Relaxed structures: Imma SiB3(100) on F-43m AlSb(100)

1 cell of SiB3(100) on 4 of AlSb(100), with [001] along [001]; the film is strained by −0.6% and −1.7% in the plane and +0.5% along its normal. The learned potential PET-MAD placed the film on the substrate, for up to three pairs of terminations. DFT then relaxed up to 6 Å on each side of the interface, with the rest of the substrate held and the rest of the film rigid, and the same atoms of each slab alone.

The strained slab of Imma SiB3(100) alone (144 B and 48 Si atoms), relaxed in r2SCAN+rVV10:
192
Lattice="4.3594 4.3594 0 -8.7189 8.7189 0 0 0 40.32" pbc="T T F"
Si -3.028 8.057 7.372
Si -1.438 9.644 7.966
B -2.495 4.125 8.33
B -6.956 8.587 8.33
B 0.776 7.33 8.371
B -3.752 11.858 8.371
B -4.107 4.579 8.729
B -6.503 6.974 8.73
B -2.096 2.664 8.877
B -8.418 8.986 8.877
Si -2.241 7.139 9.394
Si -3.941 8.839 9.403
B -2.732 5.269 9.621
B -5.813 8.35 9.622
Si 2.041 2.864 9.689
B -1.416 4.02 9.67
Si 0.5 4.404 9.69
B 0.977 6.281 9.718
B -0.337 7.534 9.669
B -7.062 9.666 9.669
B -3.549 10.745 9.67
B -4.802 12.06 9.717
B -4.071 4.598 10.565
B -6.485 7.012 10.566
B 0.265 0.318 10.653
B -2.046 2.628 10.654
B -2.422 4.329 11.117
B 0.631 7.308 11.136
B -6.753 8.661 11.117
B -3.775 11.714 11.136
Si -1.212 9.87 11.566
Si -0.594 1.769 11.709
Si -2.85 8.234 11.819
Si 1.032 3.396 11.944
B -1.594 5.165 12.392
B -0.213 6.483 12.399
B -5.92 9.492 12.391
B -4.599 10.87 12.399
B -1.894 6.837 12.922
B -4.245 9.193 12.922
B 0.081 4.82 12.952
B -6.265 11.162 12.953
Si -0.079 0.607 13.866
Si -1.742 2.297 13.859
B -1.293 4.227 13.864
Si -4.42 4.984 13.864
B -2.536 5.503 13.864
B 0.731 6.142 13.862
Si -6.08 6.675 13.86
B -0.509 7.414 13.863
B -5.583 8.562 13.864
B -6.868 9.787 13.863
B -3.655 10.577 13.862
B -4.938 11.8 13.862
B 0.078 4.824 14.788
B -1.881 6.821 14.792
B -4.262 9.21 14.787
B -6.262 11.154 14.79
B -1.595 5.162 15.332
B -0.205 6.482 15.331
B -5.924 9.488 15.333
B -4.597 10.879 15.331
Si 1.006 3.369 15.818
Si -2.809 8.283 15.817
Si -0.627 1.745 16.106
Si -5.537 5.547 16.106
B -2.418 4.338 16.591
B 0.614 7.305 16.593
B -6.746 8.661 16.591
B -3.776 11.7 16.595
B -2.082 2.667 17.136
B -4.083 4.616 17.132
B -6.461 7.001 17.137
B -8.421 9.002 17.133
Si 2.12 2.804 18.061
B -1.475 4.038 18.059
Si 0.46 4.495 18.057
B -2.758 5.261 18.059
B 0.956 6.382 18.062
Si -2.259 7.146 18.063
B -0.329 7.607 18.06
B -5.809 8.321 18.059
Si -3.922 8.837 18.056
B -7.048 9.594 18.06
B -3.473 10.767 18.062
B -4.715 12.043 18.061
B -2.082 2.671 18.985
B -4.082 4.615 18.987
B -6.461 7.003 18.985
B -8.42 9.001 18.99
B -2.418 4.34 19.528
B 0.615 7.308 19.53
B -6.744 8.662 19.528
B -3.774 11.701 19.529
Si -0.629 1.744 20.014
Si -5.533 5.548 20.015
Si 1.002 3.368 20.303
Si -2.807 8.284 20.303
B -1.597 5.16 20.792
B -0.207 6.482 20.789
B -5.925 9.484 20.791
B -4.598 10.877 20.788
B 0.078 4.821 21.334
B -1.882 6.822 21.33
B -4.262 9.206 21.333
B -6.263 11.155 21.329
Si -0.079 0.607 22.26
Si -1.742 2.297 22.253
B -1.293 4.227 22.259
Si -4.42 4.984 22.258
B -2.536 5.503 22.259
B 0.731 6.142 22.257
Si -6.08 6.675 22.254
B -0.509 7.414 22.257
B -5.583 8.562 22.259
B -6.868 9.787 22.258
B -3.655 10.577 22.256
B -4.938 11.8 22.257
B 0.078 4.824 23.182
B -1.881 6.821 23.187
B -4.262 9.21 23.182
B -6.262 11.154 23.185
B -1.595 5.162 23.727
B -0.205 6.482 23.725
B -5.924 9.488 23.727
B -4.597 10.879 23.725
Si 1.006 3.369 24.213
Si -2.809 8.283 24.211
Si -0.627 1.745 24.5
Si -5.537 5.547 24.5
B -2.418 4.338 24.985
B 0.614 7.305 24.988
B -6.746 8.661 24.986
B -3.776 11.7 24.989
B -2.082 2.667 25.531
B -4.083 4.616 25.527
B -6.461 7.001 25.531
B -8.421 9.002 25.527
Si 2.12 2.804 26.455
B -1.475 4.038 26.454
Si 0.46 4.495 26.451
B -2.758 5.261 26.454
B 0.956 6.382 26.456
Si -2.259 7.146 26.457
B -0.329 7.607 26.455
B -5.809 8.321 26.454
Si -3.922 8.837 26.451
B -7.048 9.594 26.455
B -3.473 10.767 26.456
B -4.715 12.043 26.456
B 0.295 0.293 27.388
B -2.071 2.661 27.384
B -4.081 4.617 27.355
B -6.465 7.005 27.355
B -2.418 4.335 27.911
B 0.621 7.31 27.923
B -6.745 8.664 27.912
B -3.775 11.705 27.924
Si -5.514 5.569 28.347
Si -0.633 1.731 28.478
Si -2.789 8.298 28.587
Si 1.007 3.372 28.721
B -1.609 5.183 29.162
B -0.216 6.496 29.19
B -5.898 9.474 29.165
B -4.587 10.865 29.191
B -1.914 6.864 29.653
B -4.217 9.167 29.663
B 0.048 4.835 29.76
B -6.249 11.133 29.76
B -1.388 4.229 30.628
Si -4.5 5.045 30.6
B -2.64 5.544 30.572
Si -6.04 6.58 30.598
B -0.554 7.502 30.627
B -5.537 8.441 30.575
B -6.852 9.696 30.63
B -3.583 10.528 30.629
B 0.701 6.179 30.695
B -4.905 11.784 30.697
Si -1.768 2.309 30.832
Si -0.048 0.589 30.857
B -1.981 6.911 31.431
B -4.173 9.099 31.439
B 0.01 4.81 31.604
B -6.274 11.091 31.607
B -1.607 5.353 31.895
B -5.731 9.473 31.9
B -0.449 6.446 31.953
B -4.638 10.631 31.952
Si 0.74 3.106 32.369
Si -0.841 1.532 32.89
